Relaxed structures from a DFT study of Mo on Al's site in Al7BN8 (Cm)

They can include metastable forms and reference structures, such as a clean host or a free molecule. Learned potentials proposed many of the starting structures, and made any amorphous part.

A periodic cell (Al41B6MoN48, atomic moments summing to 1 μB), relaxed in r2SCAN:
96
Lattice="9.7657 0 0.0055 4.8829 -9.1373 0.0027 -0.0177 0 -10.5579" pbc="T T T"
N 12.888 -6.087 -10.532
Al 4.862 -3.041 -10.549
N 8.009 -3.046 -10.534
Al 9.888 -3.045 -10.521
N 3.14 -0.012 -10.543
Al 5.014 -0.005 -10.541
N 5.545 -7.646 -9.792
Al 7.434 -7.633 -9.688
N 10.352 -7.584 -9.641
Al 12.244 -7.571 -9.63
Al 2.48 -4.593 -9.639
N 10.367 -4.593 -9.629
N 5.481 -4.546 -9.631
Al 7.365 -4.536 -9.64
Al 7.362 -1.563 -9.64
Al 2.494 -1.486 -9.627
N 5.488 -1.55 -9.636
N 10.374 -1.491 -9.619
Mo 5.061 -7.759 -7.907
Al 4.918 -4.562 -7.851
Al 9.815 -4.549 -7.852
N 7.874 -7.734 -7.811
Al 9.839 -7.616 -7.849
N 12.704 -7.36 -7.776
N 3.013 -4.657 -7.801
N 7.9 -4.452 -7.801
N 7.87 -1.704 -7.79
Al 4.988 -1.505 -7.847
Al 9.766 -1.531 -7.848
N 3.076 -1.399 -7.781
N 10.456 -9.123 -6.995
Al 12.337 -9.095 -7.033
Al 7.364 -6.08 -6.972
N 10.548 -6.065 -7.003
B 12.192 -6.058 -7.009
B 7.311 -3.053 -7.001
Al 2.48 -3.031 -6.977
N 5.69 -3.049 -7.006
N 10.403 -3.041 -6.995
N 5.505 -6.035 -6.933
N 0.947 -0.154 -6.904
B 2.514 -0.091 -6.936
N 12.722 -6.075 -5.369
N 7.857 -3.055 -5.396
N 3.028 -0.014 -5.377
N 12.91 -9.134 -5.265
N 8.011 -6.096 -5.251
N 3.127 -3.046 -5.252
Al 5.004 -3.049 -5.253
Al 9.755 -3.05 -5.277
Al 4.919 -0.002 -5.278
Al 4.844 -6.08 -5.237
Al 9.889 -6.086 -5.248
Al 0.124 -0.029 -5.204
N 5.499 -7.596 -4.355
Al 7.386 -7.589 -4.365
N 10.383 -7.636 -4.352
Al 12.259 -7.643 -4.367
Al 7.372 -4.604 -4.363
Al 2.481 -4.529 -4.356
Al 2.506 -1.563 -4.351
N 5.506 -1.503 -4.355
Al 7.381 -1.496 -4.378
N 5.493 -4.585 -4.342
N 10.369 -4.539 -4.347
N 10.387 -1.571 -4.33
Al 4.961 -7.63 -2.574
Al 9.841 -7.602 -2.578
Al 9.84 -4.579 -2.572
Al 4.954 -4.544 -2.577
Al 4.965 -1.535 -2.578
Al 9.839 -1.53 -2.568
N 12.809 -7.742 -2.519
N 7.924 -7.492 -2.518
N 7.925 -4.696 -2.52
N 3.04 -4.437 -2.512
N 3.048 -1.654 -2.514
N 7.924 -1.402 -2.525
N 5.71 -6.08 -1.754
N 10.591 -9.135 -1.74
B 7.345 -6.082 -1.732
N 10.432 -6.091 -1.715
Al 12.27 -6.092 -1.703
N 10.592 -3.05 -1.717
B 2.459 -3.046 -1.711
N 5.547 -3.042 -1.703
Al 7.387 -3.047 -1.702
N 0.66 -0.015 -1.729
Al 2.502 -0.008 -1.704
B 7.331 0 -1.728
N 7.88 -6.074 -0.136
N 2.984 -3.042 -0.112
N 7.843 -0.002 -0.128
Al 5.01 -6.06 -0.016
Al 9.775 -6.079 -0.001
Al 9.731 -0.036 -0.023

A periodic cell (Al41B6MoN48, atomic moments summing to 2.4 μB), relaxed in r2SCAN:
96
Lattice="9.7657 0 0.0055 4.8829 -9.1373 0.0027 -0.0177 0 -10.5579" pbc="T T T"
N 12.9 -6.095 -10.528
Al 9.895 -3.056 -10.532
N 8.017 -3.049 -10.537
N 3.141 -0.01 -10.539
Al 5.011 -0.007 -10.544
Al 9.731 -0.026 -10.537
N 5.561 -7.614 -9.778
Al 7.439 -7.636 -9.664
Al 12.23 -7.593 -9.667
N 10.353 -7.589 -9.638
Al 2.485 -4.601 -9.637
N 10.372 -4.6 -9.628
N 5.486 -4.535 -9.632
Al 7.37 -4.535 -9.643
Al 7.369 -1.563 -9.647
Al 2.498 -1.494 -9.637
N 5.491 -1.546 -9.635
N 10.393 -1.52 -9.638
Mo 4.853 -7.781 -7.929
Al 4.935 -4.561 -7.851
Al 9.816 -4.54 -7.852
Al 4.966 -1.512 -7.854
Al 9.794 -1.515 -7.873
N 7.91 -7.739 -7.799
Al 9.84 -7.613 -7.845
N 12.635 -7.393 -7.764
N 3.017 -4.673 -7.792
N 7.906 -4.449 -7.802
N 7.881 -1.7 -7.792
N 3.059 -1.397 -7.787
N 10.427 -9.133 -6.99
Al 7.382 -6.092 -6.975
N 10.55 -6.058 -6.995
N 5.545 -6.039 -6.959
B 12.168 -6.041 -6.975
B 7.322 -3.056 -7
Al 2.484 -3.03 -6.977
N 5.695 -3.043 -7.007
N 10.408 -3.031 -6.996
B 2.507 -0.049 -6.954
Al 7.386 -0.024 -6.996
N 0.914 -0.117 -6.908
N 12.735 -6.074 -5.382
N 7.861 -3.052 -5.397
N 3.013 -0.008 -5.376
N 12.913 -9.135 -5.261
Al 4.87 -6.078 -5.255
N 3.13 -3.043 -5.251
Al 5.007 -3.042 -5.256
Al 9.76 -3.046 -5.277
Al 4.901 0.001 -5.269
N 8.012 -6.093 -5.245
Al 9.884 -6.085 -5.241
Al 0.135 -0.02 -5.198
Al 7.383 -7.585 -4.36
N 10.386 -7.634 -4.352
Al 12.263 -7.638 -4.368
Al 7.377 -4.598 -4.364
Al 2.492 -4.53 -4.357
Al 2.504 -1.56 -4.351
N 5.506 -1.499 -4.354
Al 7.384 -1.498 -4.37
N 5.499 -7.587 -4.347
N 5.497 -4.581 -4.349
N 10.378 -4.539 -4.349
N 10.388 -1.567 -4.328
Al 4.96 -7.63 -2.567
Al 9.842 -7.604 -2.576
Al 9.843 -4.579 -2.575
Al 4.959 -4.544 -2.582
Al 4.962 -1.533 -2.578
Al 9.843 -1.522 -2.56
N 12.808 -7.743 -2.523
N 7.926 -7.492 -2.516
N 7.928 -4.696 -2.52
N 3.044 -4.44 -2.514
N 3.046 -1.653 -2.513
N 7.926 -1.401 -2.527
N 5.718 -6.079 -1.758
N 10.593 -9.136 -1.742
B 7.352 -6.084 -1.727
N 10.437 -6.092 -1.716
Al 12.276 -6.094 -1.704
B 2.464 -3.05 -1.712
N 10.599 -3.054 -1.726
N 5.551 -3.041 -1.71
Al 7.391 -3.047 -1.704
N 0.659 -0.009 -1.711
Al 2.5 -0.005 -1.698
B 7.338 -0.005 -1.728
N 7.886 -6.078 -0.131
N 2.994 -3.052 -0.114
N 7.851 -0.009 -0.146
Al 9.779 -6.084 -0.003
Al 5.027 -6.046 -0.022
Al 4.888 -3.038 0.004

A periodic cell (Al41B6MoN48, charge +2, atomic moments summing to 0.9 μB), relaxed in r2SCAN:
96
Lattice="9.7657 0 0.0055 4.8829 -9.1373 0.0027 -0.0177 0 -10.5579" pbc="T T T"
N 12.899 -6.106 -10.52
N 8.012 -3.061 -10.536
Al 9.887 -3.057 -10.532
Al 4.858 -3.043 -10.549
N 3.14 -0.016 -10.545
Al 5.011 -0.015 -10.545
N 5.555 -7.68 -9.761
Al 12.236 -7.645 -9.76
Al 7.471 -7.64 -9.691
Al 7.36 -1.579 -9.661
N 10.369 -7.588 -9.625
Al 2.472 -4.614 -9.634
N 5.466 -4.558 -9.615
N 10.368 -4.599 -9.616
Al 7.36 -4.541 -9.65
N 5.489 -1.552 -9.629
Al 2.489 -1.489 -9.642
N 10.361 -1.494 -9.623
N 12.978 -7.895 -8.058
Mo 5.052 -7.695 -7.903
Al 9.799 -4.532 -7.862
Al 9.787 -1.603 -7.87
Al 4.968 -1.499 -7.857
N 7.887 -7.723 -7.796
Al 9.863 -7.598 -7.842
Al 4.929 -4.525 -7.847
N 7.894 -4.46 -7.799
N 7.894 -1.739 -7.796
N 3.059 -1.375 -7.787
N 2.998 -4.67 -7.727
N 10.437 -9.113 -6.99
N 5.503 -6.055 -6.953
Al 7.401 -6.068 -6.963
N 10.608 -6.026 -6.966
B 7.326 -3.062 -6.994
N 10.418 -3.051 -6.976
N 5.69 -3.039 -7
N 0.906 -0.092 -6.977
Al 7.384 -0.119 -6.99
B 2.538 -0.047 -6.961
Al 2.487 -2.971 -6.947
B 12.077 -5.673 -6.756
N 7.883 -9.133 -5.394
N 12.709 -6.014 -5.393
N 7.854 -3.047 -5.398
Al 9.778 -9.128 -5.262
N 12.9 -9.126 -5.271
Al 9.747 -3.046 -5.259
Al 4.848 -6.055 -5.215
N 7.999 -6.081 -5.245
Al 9.863 -6.075 -5.201
N 3.129 -3.025 -5.236
Al 5.006 -3.027 -5.241
Al 0.111 -0.015 -5.203
N 5.483 -7.578 -4.376
Al 7.376 -7.577 -4.359
N 10.372 -7.626 -4.352
Al 12.237 -7.638 -4.371
Al 7.369 -4.586 -4.351
N 10.387 -1.554 -4.353
N 5.497 -1.485 -4.351
Al 7.372 -1.493 -4.365
N 5.488 -4.572 -4.344
Al 2.473 -4.469 -4.296
N 10.368 -4.529 -4.329
Al 2.503 -1.54 -4.342
Al 4.951 -7.625 -2.586
Al 9.841 -7.604 -2.568
Al 9.828 -4.579 -2.553
Al 4.959 -4.542 -2.565
Al 4.957 -1.535 -2.571
Al 9.841 -1.529 -2.582
N 12.807 -7.728 -2.543
N 7.922 -7.486 -2.522
N 7.916 -4.701 -2.517
N 3.044 -4.431 -2.491
N 3.042 -1.655 -2.507
N 7.925 -1.409 -2.54
N 5.713 -6.09 -1.755
N 0.67 -0.007 -1.753
B 7.346 -6.089 -1.74
N 10.434 -6.092 -1.705
Al 12.272 -6.089 -1.705
B 2.456 -3.043 -1.704
N 5.546 -3.042 -1.698
Al 7.384 -3.05 -1.702
N 10.594 -3.046 -1.722
Al 2.509 -0.003 -1.711
N 5.71 -0.001 -1.744
B 7.336 -0.034 -1.747
N 7.86 -0.044 -0.192
N 7.877 -6.082 -0.126
N 2.978 -3.054 -0.088
Al 9.744 -0.065 -0.069
Al 5.021 -6.064 -0.025
Al 9.774 -6.082 0.001

A periodic cell (Al41B6MoN48, charge +3), relaxed in r2SCAN:
96
Lattice="9.7657 0 0.0055 4.8829 -9.1373 0.0027 -0.0177 0 -10.5579" pbc="T T T"
Al -0.017 0 -10.554
Al 5.006 -6.087 -10.543
N 12.892 -6.082 -10.537
N 8.012 -3.058 -10.538
Al 9.891 -3.054 -10.538
N 3.185 -0.003 -10.534
N 5.471 -7.646 -9.634
Al 7.325 -7.585 -9.601
N 10.387 -7.581 -9.633
Al 12.366 -7.559 -9.615
Al 2.483 -4.61 -9.626
N 10.371 -4.598 -9.625
N 5.487 -4.545 -9.628
Al 7.366 -4.532 -9.624
Al 2.443 -1.558 -9.603
N 5.504 -1.563 -9.632
Al 7.48 -1.583 -9.618
N 10.353 -1.492 -9.632
N 7.918 -7.734 -7.812
Al 4.952 -7.608 -7.832
Al 9.81 -7.61 -7.77
N 12.797 -7.497 -7.79
N 3.027 -4.709 -7.795
Al 4.939 -4.592 -7.847
Al 9.823 -4.548 -7.843
N 7.912 -4.435 -7.793
N 7.913 -1.649 -7.794
Al 4.926 -1.533 -7.771
Al 9.835 -1.532 -7.829
N 3.035 -1.408 -7.815
N 5.539 -6.095 -6.992
Al 7.373 -6.074 -6.97
N 10.586 -6.087 -7.02
B 12.218 -6.081 -6.982
Al 2.491 -3.069 -6.974
N 5.704 -3.055 -7.023
B 7.336 -3.064 -6.985
N 10.422 -3.044 -6.99
N 0.827 0 -7.014
B 2.435 -0.002 -6.982
N 5.536 -0.002 -7.003
Al 7.381 -0.004 -6.973
N 12.739 -6.094 -5.397
N 7.855 -3.051 -5.398
N 2.975 -0.002 -5.418
Al 4.873 -6.093 -5.277
N 8.026 -6.096 -5.256
Al 9.899 -6.078 -5.258
Al 5.016 -3.062 -5.261
N 3.142 -3.047 -5.258
Al 9.755 -3.05 -5.275
Al 0.122 -0.001 -5.257
Al 4.873 -0.004 -5.275
N 8.017 -0.003 -5.257
Al 12.266 -7.651 -4.378
N 5.486 -7.592 -4.355
Al 7.359 -7.581 -4.396
N 10.383 -7.644 -4.368
N 5.497 -4.599 -4.357
Al 7.376 -4.608 -4.371
Al 2.494 -4.537 -4.374
N 10.38 -4.541 -4.354
Al 2.475 -1.562 -4.4
N 5.5 -1.499 -4.367
Al 7.383 -1.492 -4.381
N 10.368 -1.549 -4.354
Al 4.976 -7.62 -2.583
Al 9.786 -7.526 -2.649
Al 4.956 -4.57 -2.594
Al 9.839 -4.573 -2.59
Al 4.902 -1.616 -2.648
Al 9.861 -1.52 -2.582
N 12.809 -7.773 -2.504
N 7.906 -7.491 -2.527
N 7.918 -4.7 -2.513
N 3.036 -4.442 -2.516
N 3.02 -1.654 -2.532
N 7.928 -1.371 -2.506
Al 2.483 -0.004 -1.785
N 5.671 -0.001 -1.774
B 7.495 -0.004 -1.78
N 5.709 -6.086 -1.734
B 7.321 -6.071 -1.734
N 10.425 -6.102 -1.713
Al 12.27 -6.093 -1.703
B 2.437 -3.071 -1.738
N 10.59 -3.054 -1.732
N 5.541 -3.042 -1.716
Al 7.386 -3.05 -1.703
N 0.665 -0.001 -1.698
N 7.862 -6.103 -0.108
N 2.98 -3.041 -0.112
N 7.826 -0.003 -0.115
Al 9.735 -6.01 -0.031
Al 4.853 -3.131 -0.033
Mo 5.082 -0.009 -0.004

A periodic cell (Al41B6MoN48, charge +1, atomic moments summing to 1.8 μB), relaxed in r2SCAN:
96
Lattice="9.7657 0 0.0055 4.8829 -9.1373 0.0027 -0.0177 0 -10.5579" pbc="T T T"
Al 5.007 -6.101 -10.539
N 12.896 -6.083 -10.538
N 8.014 -3.059 -10.54
Al 9.89 -3.04 -10.537
N 3.15 -0.003 -10.517
Al 9.715 -0.002 -10.548
N 5.468 -7.651 -9.635
Al 7.359 -7.65 -9.636
N 10.389 -7.475 -9.575
Al 12.294 -7.532 -9.592
Al 2.477 -4.601 -9.643
N 5.484 -4.563 -9.635
N 10.367 -4.578 -9.633
Al 7.359 -4.542 -9.64
N 5.506 -1.665 -9.578
Al 7.41 -1.611 -9.595
Al 2.476 -1.493 -9.638
N 10.349 -1.49 -9.631
Al 4.944 -4.589 -7.857
Al 9.828 -4.552 -7.854
N 7.905 -7.738 -7.795
Al 4.958 -7.606 -7.843
Al 9.807 -7.605 -7.805
N 12.808 -7.488 -7.774
N 3.028 -4.7 -7.801
N 7.912 -4.443 -7.798
N 7.924 -1.656 -7.777
Al 4.925 -1.537 -7.808
Al 9.84 -1.535 -7.84
N 3.023 -1.405 -7.797
N 5.536 -6.092 -6.989
Al 7.372 -6.086 -6.977
N 10.584 -6.078 -7.004
B 12.216 -6.081 -6.981
Al 2.489 -3.057 -6.979
N 5.701 -3.062 -7.007
B 7.333 -3.063 -6.984
N 10.419 -3.049 -6.986
N 0.819 -0.001 -7.011
B 2.44 -0.003 -6.992
N 5.532 -0.002 -7.009
Al 7.377 -0.003 -6.982
N 12.743 -6.086 -5.394
N 7.86 -3.058 -5.396
N 2.977 -0.003 -5.407
Al 4.875 -6.093 -5.276
N 8.015 -6.093 -5.254
Al 9.889 -6.076 -5.258
Al 5.006 -3.066 -5.26
N 3.132 -3.049 -5.256
Al 9.758 -3.049 -5.273
Al 0.12 -0.002 -5.259
Al 4.875 -0.003 -5.284
N 8.01 -0.003 -5.258
N 5.494 -7.592 -4.362
Al 7.369 -7.587 -4.378
N 10.379 -7.632 -4.382
Al 12.261 -7.643 -4.381
N 5.495 -4.601 -4.351
Al 7.375 -4.607 -4.362
Al 2.493 -4.536 -4.364
Al 2.485 -1.556 -4.38
N 5.497 -1.509 -4.384
Al 7.379 -1.5 -4.383
N 10.376 -1.548 -4.359
N 10.378 -4.541 -4.348
Al 4.977 -7.627 -2.585
Al 9.805 -7.566 -2.633
Al 4.956 -4.564 -2.58
Al 9.839 -4.578 -2.577
Al 4.922 -1.577 -2.636
Al 9.86 -1.514 -2.582
N 12.823 -7.75 -2.532
N 7.911 -7.496 -2.525
N 7.921 -4.696 -2.515
N 3.038 -4.449 -2.517
N 3.027 -1.648 -2.528
N 7.942 -1.393 -2.534
N 5.766 -0.002 -1.905
B 7.384 -0.004 -1.849
N 5.708 -6.091 -1.737
B 7.329 -6.086 -1.719
N 10.423 -6.105 -1.711
Al 12.269 -6.101 -1.702
B 2.447 -3.057 -1.721
N 5.54 -3.037 -1.713
Al 7.386 -3.043 -1.704
N 10.591 -3.049 -1.734
N 0.655 -0.002 -1.7
Al 2.505 -0.003 -1.692
N 7.852 -6.096 -0.119
N 2.97 -3.047 -0.122
N 7.763 -0.003 -0.098
Al 9.736 -6.037 -0.007
Al 4.853 -3.104 -0.009
Mo 5.265 -0.002 -0.016

A periodic cell (Al41B6MoN48, charge -1), relaxed in r2SCAN:
96
Lattice="9.7657 0 0.0055 4.8829 -9.1373 0.0027 -0.0177 0 -10.5579" pbc="T T T"
Al 4.991 -6.138 -10.53
N 12.881 -6.126 -10.526
N 7.998 -3.028 -10.528
Al 9.874 -3.015 -10.528
N 3.149 -0.01 -10.485
Mo 5.441 -0.006 -10.522
N 5.5 -7.663 -9.628
Al 7.405 -7.664 -9.632
Al 12.194 -7.614 -9.614
N 5.467 -4.599 -9.642
N 10.35 -4.554 -9.639
Al 12.221 -4.633 -9.646
Al 7.339 -4.522 -9.648
Al 2.522 -1.492 -9.634
Al 7.311 -1.54 -9.617
N 10.382 -1.491 -9.625
N 10.328 -7.376 -9.519
N 5.446 -1.776 -9.524
Al 4.949 -7.609 -7.859
Al 4.936 -4.587 -7.866
Al 9.82 -4.567 -7.863
Al 9.831 -1.544 -7.856
N 7.887 -7.753 -7.755
Al 9.791 -7.604 -7.804
N 12.803 -7.482 -7.776
N 3.018 -4.7 -7.802
N 7.902 -4.456 -7.8
N 7.918 -1.673 -7.779
Al 4.91 -1.549 -7.808
N 3.006 -1.403 -7.757
N 5.525 -6.093 -6.988
Al 7.361 -6.096 -6.973
N 10.578 -6.076 -6.978
B 12.211 -6.095 -6.99
Al 2.478 -3.06 -6.975
N 5.695 -3.077 -6.981
B 7.327 -3.061 -6.993
N 10.407 -3.059 -6.985
N 0.804 -0.008 -7.009
B 2.432 -0.01 -6.987
N 5.514 -0.008 -6.993
Al 7.359 -0.009 -7.019
N 12.745 -6.09 -5.393
N 7.862 -3.065 -5.397
N 2.981 -0.01 -5.38
Al 4.876 -6.101 -5.274
Al 9.758 -3.053 -5.271
Al 0.116 -0.008 -5.265
Al 4.878 -0.009 -5.268
N 8.002 -0.009 -5.277
N 8.01 -6.094 -5.245
Al 9.885 -6.083 -5.241
N 3.127 -3.061 -5.248
Al 5.002 -3.071 -5.244
N 5.508 -7.6 -4.371
Al 7.382 -7.596 -4.359
N 10.376 -7.634 -4.364
Al 12.26 -7.648 -4.388
Al 7.375 -4.607 -4.352
Al 2.493 -4.548 -4.355
Al 2.499 -1.56 -4.362
N 10.39 -1.553 -4.368
N 5.494 -1.52 -4.366
Al 7.378 -1.507 -4.39
N 5.495 -4.611 -4.343
N 10.378 -4.543 -4.34
N 12.86 -7.729 -2.575
Al 4.996 -7.633 -2.59
Al 9.83 -7.604 -2.581
Al 4.958 -4.569 -2.569
Al 9.84 -4.584 -2.566
Al 4.946 -1.551 -2.583
Al 9.879 -1.521 -2.588
N 7.978 -1.428 -2.577
N 7.925 -7.499 -2.515
N 7.924 -4.693 -2.513
N 3.042 -4.463 -2.515
N 3.042 -1.657 -2.519
N 5.851 -0.008 -1.922
B 7.435 -0.01 -1.855
N 5.708 -6.099 -1.736
B 7.33 -6.088 -1.701
N 10.43 -6.103 -1.706
Al 12.278 -6.125 -1.695
B 2.449 -3.069 -1.703
N 5.548 -3.05 -1.707
N 10.591 -3.053 -1.733
Al 7.395 -3.032 -1.697
N 0.69 -0.008 -1.72
Al 2.547 -0.009 -1.645
N 7.876 -0.008 -0.242
N 7.837 -6.074 -0.133
N 2.954 -3.082 -0.136
Al 9.714 -6.039 0.002
Al 4.832 -3.114 0
Al 9.766 -0.008 -0.002

A periodic cell (Al41B6MoN48, charge -3), relaxed in r2SCAN:
96
Lattice="9.7657 0 0.0055 4.8829 -9.1373 0.0027 -0.0177 0 -10.5579" pbc="T T T"
N 12.896 -6.154 -10.51
Al 5.006 -6.127 -10.52
Al 9.726 -6.056 -10.546
Al 4.843 -3.082 -10.547
N 8.013 -2.984 -10.513
Al 9.888 -3.011 -10.518
N 3.176 -0.002 -10.48
Al 9.665 0.001 -10.45
Al 7.432 -7.656 -9.621
N 5.555 -7.621 -9.634
Al 2.473 -4.645 -9.641
N 5.479 -4.58 -9.64
N 10.363 -4.558 -9.639
Al 7.355 -4.493 -9.638
Al 2.547 -1.484 -9.624
N 10.435 -1.516 -9.63
Al 12.279 -7.726 -9.529
N 10.371 -7.396 -9.527
N 5.492 -1.743 -9.53
Al 7.398 -1.413 -9.532
Al 4.854 -7.684 -7.897
Al 4.925 -4.609 -7.861
Al 9.809 -4.529 -7.859
Al 9.736 -1.455 -7.893
Al 9.843 -7.59 -7.806
N 3.012 -4.624 -7.797
N 7.898 -4.515 -7.794
Al 4.962 -1.55 -7.809
N 7.932 -7.756 -7.745
N 12.743 -7.28 -7.678
N 7.858 -1.857 -7.681
N 3.051 -1.382 -7.749
Al 7.449 0 -7.192
N 5.509 -6.133 -7
Al 7.347 -6.133 -6.974
N 10.552 -6.019 -6.966
B 12.203 -6.022 -6.968
N 5.672 -3.119 -6.967
B 7.32 -3.116 -6.97
Al 2.464 -3.006 -6.979
N 10.392 -3.005 -6.998
N 0.864 -0.001 -6.988
B 2.465 0 -6.984
N 5.565 0 -7.006
N 12.744 -6.033 -5.359
N 7.862 -3.105 -5.363
N 3.016 0 -5.364
Al 4.873 -6.105 -5.282
Al 9.755 -3.031 -5.279
Al 0.123 0 -5.277
Al 4.914 0 -5.293
N 8.014 -0.001 -5.339
N 7.993 -6.093 -5.232
Al 9.868 -6.059 -5.245
Al 4.986 -3.079 -5.247
N 3.111 -3.044 -5.236
N 5.513 -7.6 -4.359
Al 7.385 -7.598 -4.352
N 10.379 -7.612 -4.387
Al 12.266 -7.633 -4.446
Al 2.501 -1.54 -4.355
N 5.496 -1.525 -4.389
Al 7.384 -1.505 -4.447
N 10.396 -1.537 -4.355
N 5.486 -4.612 -4.332
Al 7.367 -4.61 -4.329
Al 2.484 -4.526 -4.332
N 10.369 -4.524 -4.33
N 12.859 -7.702 -2.639
Al 4.991 -7.637 -2.575
Al 9.829 -7.596 -2.599
Al 4.961 -4.562 -2.557
Al 9.843 -4.574 -2.555
Al 4.946 -1.54 -2.601
Al 9.874 -1.5 -2.571
N 7.976 -1.435 -2.64
N 7.925 -7.493 -2.51
N 7.928 -4.685 -2.493
N 3.046 -4.454 -2.498
N 3.041 -1.648 -2.513
N 10.711 -9.136 -2.002
B 7.423 -0.002 -1.929
N 5.715 -6.089 -1.73
B 7.344 -6.074 -1.687
N 10.441 -6.101 -1.711
Al 12.291 -6.143 -1.684
B 2.462 -3.063 -1.691
N 5.557 -3.035 -1.712
Al 7.408 -2.996 -1.686
N 10.598 -3.047 -1.728
N 0.671 0.001 -1.672
Al 2.531 -0.001 -1.617
N 7.828 -0.001 -0.428
N 7.864 -6.054 -0.132
N 2.981 -3.084 -0.136
Mo 5.529 0 -0.008

A periodic cell (Al41B6MoN48, charge -3, atomic moments summing to 1.6 μB), relaxed in r2SCAN:
96
Lattice="9.7657 0 0.0055 4.8829 -9.1373 0.0027 -0.0177 0 -10.5579" pbc="T T T"
Mo 10.37 -9.131 -10.549
N 12.903 -6.158 -10.506
Al 5.011 -6.128 -10.521
N 8.019 -2.979 -10.508
Al 9.893 -3.009 -10.519
N 3.182 0 -10.496
Al 9.64 0.001 -10.433
Al 7.433 -7.659 -9.626
N 5.559 -7.623 -9.638
Al 2.48 -4.644 -9.64
N 5.486 -4.587 -9.639
Al 7.362 -4.493 -9.635
N 10.37 -4.55 -9.637
Al 2.551 -1.48 -9.629
N 10.441 -1.514 -9.635
Al 12.295 -7.721 -9.492
N 10.39 -7.364 -9.518
N 5.506 -1.772 -9.525
Al 7.406 -1.415 -9.499
Al 4.861 -7.687 -7.897
Al 4.933 -4.609 -7.859
Al 9.817 -4.529 -7.856
Al 9.742 -1.451 -7.896
N 7.943 -7.756 -7.757
Al 9.861 -7.604 -7.809
N 3.019 -4.625 -7.797
N 7.905 -4.514 -7.794
Al 4.98 -1.534 -7.814
N 3.062 -1.383 -7.76
N 12.747 -7.281 -7.665
N 7.86 -1.854 -7.671
Al 7.445 0 -7.177
N 5.514 -6.137 -7.001
Al 7.353 -6.134 -6.979
N 10.557 -6.015 -6.961
B 12.203 -6.02 -6.96
N 5.675 -3.123 -6.964
B 7.319 -3.117 -6.963
Al 2.47 -3.004 -6.982
N 10.397 -2.999 -6.999
N 0.872 -0.001 -6.989
B 2.471 -0.001 -6.994
N 5.571 0 -6.982
N 12.748 -6.032 -5.356
N 7.865 -3.106 -5.36
N 3.015 -0.001 -5.364
Al 4.875 -6.108 -5.283
Al 4.982 -3.087 -5.252
Al 9.757 -3.029 -5.28
Al 0.125 0 -5.277
Al 4.912 -0.001 -5.28
N 8.018 0 -5.333
N 7.991 -6.093 -5.234
Al 9.865 -6.051 -5.249
N 3.108 -3.045 -5.238
N 5.512 -7.602 -4.356
Al 7.383 -7.598 -4.354
N 10.377 -7.599 -4.399
Al 12.262 -7.632 -4.445
Al 2.5 -1.541 -4.357
N 5.494 -1.539 -4.401
Al 7.379 -1.506 -4.447
N 10.395 -1.536 -4.353
N 5.486 -4.617 -4.333
Al 7.366 -4.611 -4.329
Al 2.483 -4.527 -4.332
N 10.368 -4.52 -4.33
N 12.849 -7.703 -2.636
Al 4.982 -7.639 -2.575
Al 9.827 -7.592 -2.617
Al 4.959 -4.568 -2.56
Al 9.842 -4.57 -2.556
Al 4.945 -1.547 -2.618
Al 9.865 -1.5 -2.571
N 7.967 -1.436 -2.638
N 7.921 -7.493 -2.512
N 7.927 -4.685 -2.491
N 3.044 -4.454 -2.495
N 3.037 -1.647 -2.514
N 5.795 -0.001 -2.061
B 7.378 -0.002 -1.944
N 5.716 -6.092 -1.73
B 7.346 -6.074 -1.686
N 10.439 -6.098 -1.717
Al 12.289 -6.144 -1.681
B 2.464 -3.065 -1.689
N 5.556 -3.042 -1.72
Al 7.405 -2.996 -1.683
N 10.599 -3.045 -1.727
N 0.651 0 -1.66
Al 2.519 -0.001 -1.628
N 12.622 -9.135 -0.429
N 7.874 -6.056 -0.13
N 2.991 -3.083 -0.133
Al 9.758 -6.041 0.006
Al 4.876 -3.095 0.002
